Relaxed surfaces of HfSb2 (P4/nmm)

Miller indices refer to the conventional cell with roughly a = 4.0 Å, c = 8.5 Å. A slab's termination, or an adsorbate's site, needn't be the most stable one. Unless it was free, the lattice is the bulk crystal's, which may come from another functional.

A (001) slab with Sb2 beyond the crystal's formula (Hf2Sb6), relaxed in r2SCAN+rVV10:
8
Lattice="4.104 0 0 0 4.104 0 0 0 23.5166" pbc="T T F"
Sb 3.078 1.026 7.404
Sb 1.026 3.078 7.404
Hf 3.078 3.078 9.758
Sb 1.026 1.026 10.731
Sb 3.078 3.078 12.786
Hf 1.026 1.026 13.759
Sb 3.078 1.026 16.112
Sb 1.026 3.078 16.112

A (001) slab with Sb4 beyond the crystal's formula (Hf2Sb8), relaxed in r2SCAN+rVV10:
10
Lattice="4.104 0 0 0 4.104 0 0 0 27.5173" pbc="T T F"
Sb 3.078 3.078 7.677
Sb 1.026 1.026 8.511
Sb 3.078 3.078 10.604
Hf 1.026 1.026 11.521
Sb 3.078 1.026 13.759
Sb 1.026 3.078 13.759
Hf 3.078 3.078 15.996
Sb 1.026 1.026 16.913
Sb 3.078 3.078 19.006
Sb 1.026 1.026 19.84

A (001) slab with Sb10 beyond the crystal's formula (Hf4Sb18), relaxed in r2SCAN+rVV10:
22
Lattice="4.104 0 0 0 8.2081 0 0 0 34.0211" pbc="T T F"
Sb 1.026 3.845 7.678
Sb 3.078 2.264 9.117
Sb 3.078 4.996 9.662
Sb 1.026 1.142 12.244
Sb 1.026 5.2 12.458
Sb 3.078 7.27 12.799
Sb 3.078 3.062 12.96
Hf 3.078 1.011 15.044
Hf 3.078 5.168 15.039
Sb 1.026 3.085 16.009
Sb 1.026 7.198 15.998
Sb 3.078 1.019 18.012
Sb 3.078 5.114 18.023
Hf 1.026 3.093 18.977
Hf 1.026 7.145 18.982
Sb 1.026 1.043 21.062
Sb 1.026 5.042 21.222
Sb 3.078 7.112 21.564
Sb 3.078 2.962 21.777
Sb 1.026 7.316 24.359
Sb 1.026 1.84 24.904
Sb 3.078 0.259 26.343
